Relaxed structures: P63/mmc MoSe2(0001) on R-3m Bi2GeTe4(0001)

7 cells of MoSe2(0001) on 4 of Bi2GeTe4(0001), with [1-540] along [1-210]; the film is strained by −1.1% and −1.1% in the plane and +0.9% along its normal. The learned potential PET-MAD placed the film on the substrate, for up to three pairs of terminations. DFT then relaxed up to 6 Å on each side of the interface, with the rest of the substrate held and the rest of the film rigid, and the same atoms of each slab alone.

The interface (16 Bi, 8 Ge, 28 Mo, 56 Se and 32 Te atoms), relaxed in r2SCAN+rVV10:
140
Lattice="8.6652 0 0 -4.3326 7.5043 0 0 0 64.8" pbc="T T F"
Te 2.169 1.252 6.538
Te 6.502 1.252 6.538
Te 0.003 5.005 6.538
Te 4.336 5.005 6.538
Bi 0.006 0.002 8.281
Bi 4.338 0.002 8.281
Bi -2.161 3.754 8.281
Bi 2.172 3.754 8.281
Te 0.002 2.503 10.389
Te 4.335 2.503 10.389
Te -2.164 6.255 10.389
Te 2.168 6.255 10.389
Ge 2.166 1.251 12.026
Ge 6.499 1.251 12.026
Ge 0 5.003 12.026
Ge 4.333 5.003 12.026
Te 0 0 13.673
Te 4.333 0 13.673
Te -2.166 3.752 13.673
Te 2.166 3.752 13.673
Bi 0 2.501 15.765
Bi 4.333 2.501 15.765
Bi -2.166 6.254 15.765
Bi 2.166 6.254 15.765
Te 2.166 1.251 17.511
Te 6.499 1.251 17.511
Te 0 5.003 17.511
Te 4.333 5.003 17.511
Te 0 0 20.633
Te 4.333 0 20.633
Te -2.166 3.752 20.633
Te 2.166 3.752 20.633
Bi 0 2.501 22.378
Bi 4.333 2.501 22.378
Bi -2.166 6.254 22.378
Bi 2.166 6.254 22.378
Te 2.166 1.251 24.471
Te 6.499 1.251 24.471
Te 0 5.003 24.471
Te 4.333 5.003 24.471
Ge 0 0 26.118
Ge 4.333 0 26.118
Ge -2.166 3.752 26.118
Ge 2.166 3.752 26.118
Te 0.012 2.492 27.771
Te 4.352 2.496 27.772
Te -2.155 6.246 27.761
Te 2.177 6.249 27.773
Bi 2.163 1.245 29.845
Bi -0.008 5.008 29.848
Bi 6.499 1.252 29.873
Bi 4.338 5.006 29.853
Te -2.154 3.748 31.61
Te 2.175 3.742 31.568
Te -4.308 7.498 31.61
Te 0.01 7.494 31.605
Se 1.646 0.579 35.11
Se 4.737 1.655 35.112
Se -0.827 2.716 35.112
Se 2.262 3.793 35.14
Se 5.349 4.867 35.113
Se -0.214 5.929 35.113
Se 2.872 7.004 35.115
Mo 3.499 0.218 36.778
Mo 6.592 1.291 36.78
Mo 1.024 2.361 36.79
Mo 4.118 3.436 36.791
Mo -1.456 4.505 36.779
Mo 1.639 5.579 36.792
Mo 4.735 6.653 36.779
Se 1.645 0.572 38.45
Se 4.738 1.644 38.451
Se -0.836 2.719 38.451
Se 2.261 3.791 38.462
Se 5.357 4.869 38.452
Se -0.22 5.935 38.451
Se 2.881 7.011 38.452
Se 3.5 0.22 41.691
Se 6.594 1.292 41.691
Se 1.024 2.364 41.691
Se 4.119 3.437 41.691
Se -1.452 4.509 41.691
Se 1.643 5.581 41.691
Se 4.737 6.653 41.691
Mo 1.642 0.578 43.361
Mo 4.737 1.65 43.361
Mo -0.834 2.722 43.361
Mo 2.261 3.794 43.361
Mo 5.356 4.866 43.361
Mo -0.215 5.938 43.361
Mo 2.88 7.01 43.361
Se 3.5 0.221 45.032
Se 6.594 1.293 45.032
Se 1.024 2.365 45.032
Se 4.119 3.437 45.032
Se -1.452 4.509 45.032
Se 1.643 5.581 45.032
Se 4.738 6.653 45.032
Se 1.651 0.581 48.307
Se 4.745 1.653 48.307
Se -0.825 2.725 48.307
Se 2.27 3.797 48.307
Se 5.364 4.869 48.307
Se -0.206 5.941 48.307
Se 2.889 7.013 48.307
Mo 3.508 0.223 49.977
Mo 6.603 1.295 49.977
Mo 1.032 2.368 49.977
Mo 4.127 3.44 49.977
Mo -1.443 4.512 49.977
Mo 1.651 5.584 49.977
Mo 4.746 6.656 49.977
Se 1.652 0.58 51.648
Se 4.747 1.652 51.648
Se -0.824 2.724 51.648
Se 2.271 3.796 51.648
Se 5.366 4.868 51.648
Se -0.205 5.94 51.648
Se 2.89 7.012 51.648
Se 3.511 0.222 54.929
Se 6.606 1.294 54.929
Se 1.035 2.366 54.929
Se 4.13 3.438 54.929
Se -1.44 4.51 54.929
Se 1.654 5.582 54.929
Se 4.749 6.654 54.929
Mo 1.654 0.579 56.59
Mo 4.749 1.651 56.59
Mo -0.822 2.723 56.59
Mo 2.273 3.796 56.59
Mo 5.368 4.868 56.59
Mo -0.203 5.94 56.59
Mo 2.892 7.012 56.59
Se 3.513 0.223 58.256
Se 6.608 1.295 58.256
Se 1.037 2.367 58.256
Se 4.132 3.439 58.256
Se -1.438 4.511 58.256
Se 1.656 5.583 58.256
Se 4.751 6.655 58.256

The strained slab of P63/mmc MoSe2(0001) alone (28 Mo and 56 Se atoms), relaxed in r2SCAN+rVV10:
84
Lattice="8.6652 0 0 -4.3326 7.5043 0 0 0 38.4" pbc="T T F"
Se 1.643 0.578 7.62
Se 4.737 1.65 7.62
Se -0.833 2.722 7.62
Se 2.262 3.794 7.62
Se 5.356 4.866 7.621
Se -0.214 5.938 7.62
Se 2.881 7.01 7.621
Mo 3.498 0.221 9.287
Mo 6.593 1.293 9.287
Mo 1.022 2.365 9.287
Mo 4.117 3.437 9.287
Mo -1.453 4.509 9.287
Mo 1.641 5.581 9.287
Mo 4.736 6.653 9.287
Se 1.643 0.578 10.956
Se 4.737 1.65 10.956
Se -0.833 2.722 10.956
Se 2.262 3.794 10.956
Se 5.356 4.866 10.956
Se -0.214 5.938 10.956
Se 2.881 7.01 10.956
Se 3.502 0.216 14.22
Se 6.597 1.288 14.22
Se 1.026 2.36 14.22
Se 4.121 3.432 14.22
Se -1.45 4.504 14.22
Se 1.645 5.576 14.22
Se 4.74 6.648 14.22
Mo 1.645 0.573 15.891
Mo 4.739 1.645 15.891
Mo -0.831 2.717 15.891
Mo 2.264 3.789 15.891
Mo 5.358 4.861 15.891
Mo -0.212 5.934 15.891
Mo 2.882 7.005 15.891
Se 3.502 0.216 17.562
Se 6.597 1.288 17.562
Se 1.026 2.36 17.562
Se 4.121 3.432 17.562
Se -1.449 4.505 17.562
Se 1.645 5.577 17.562
Se 4.74 6.649 17.562
Se 1.653 0.576 20.837
Se 4.748 1.648 20.837
Se -0.823 2.72 20.837
Se 2.272 3.793 20.837
Se 5.367 4.865 20.837
Se -0.204 5.937 20.837
Se 2.891 7.009 20.837
Mo 3.511 0.219 22.507
Mo 6.605 1.291 22.507
Mo 1.035 2.363 22.507
Mo 4.13 3.435 22.507
Mo -1.441 4.507 22.507
Mo 1.654 5.579 22.507
Mo 4.748 6.651 22.507
Se 1.654 0.576 24.178
Se 4.749 1.648 24.178
Se -0.821 2.72 24.178
Se 2.273 3.792 24.178
Se 5.368 4.864 24.178
Se -0.202 5.936 24.178
Se 2.892 7.008 24.178
Se 3.514 0.217 27.459
Se 6.608 1.29 27.459
Se 1.038 2.361 27.459
Se 4.133 3.433 27.459
Se -1.438 4.506 27.459
Se 1.657 5.578 27.459
Se 4.751 6.65 27.459
Mo 1.657 0.575 29.119
Mo 4.751 1.647 29.119
Mo -0.819 2.719 29.119
Mo 2.276 3.791 29.119
Mo 5.37 4.863 29.119
Mo -0.2 5.935 29.119
Mo 2.894 7.007 29.119
Se 3.515 0.219 30.786
Se 6.61 1.291 30.786
Se 1.04 2.363 30.786
Se 4.134 3.435 30.786
Se -1.436 4.507 30.786
Se 1.659 5.579 30.786
Se 4.753 6.651 30.786
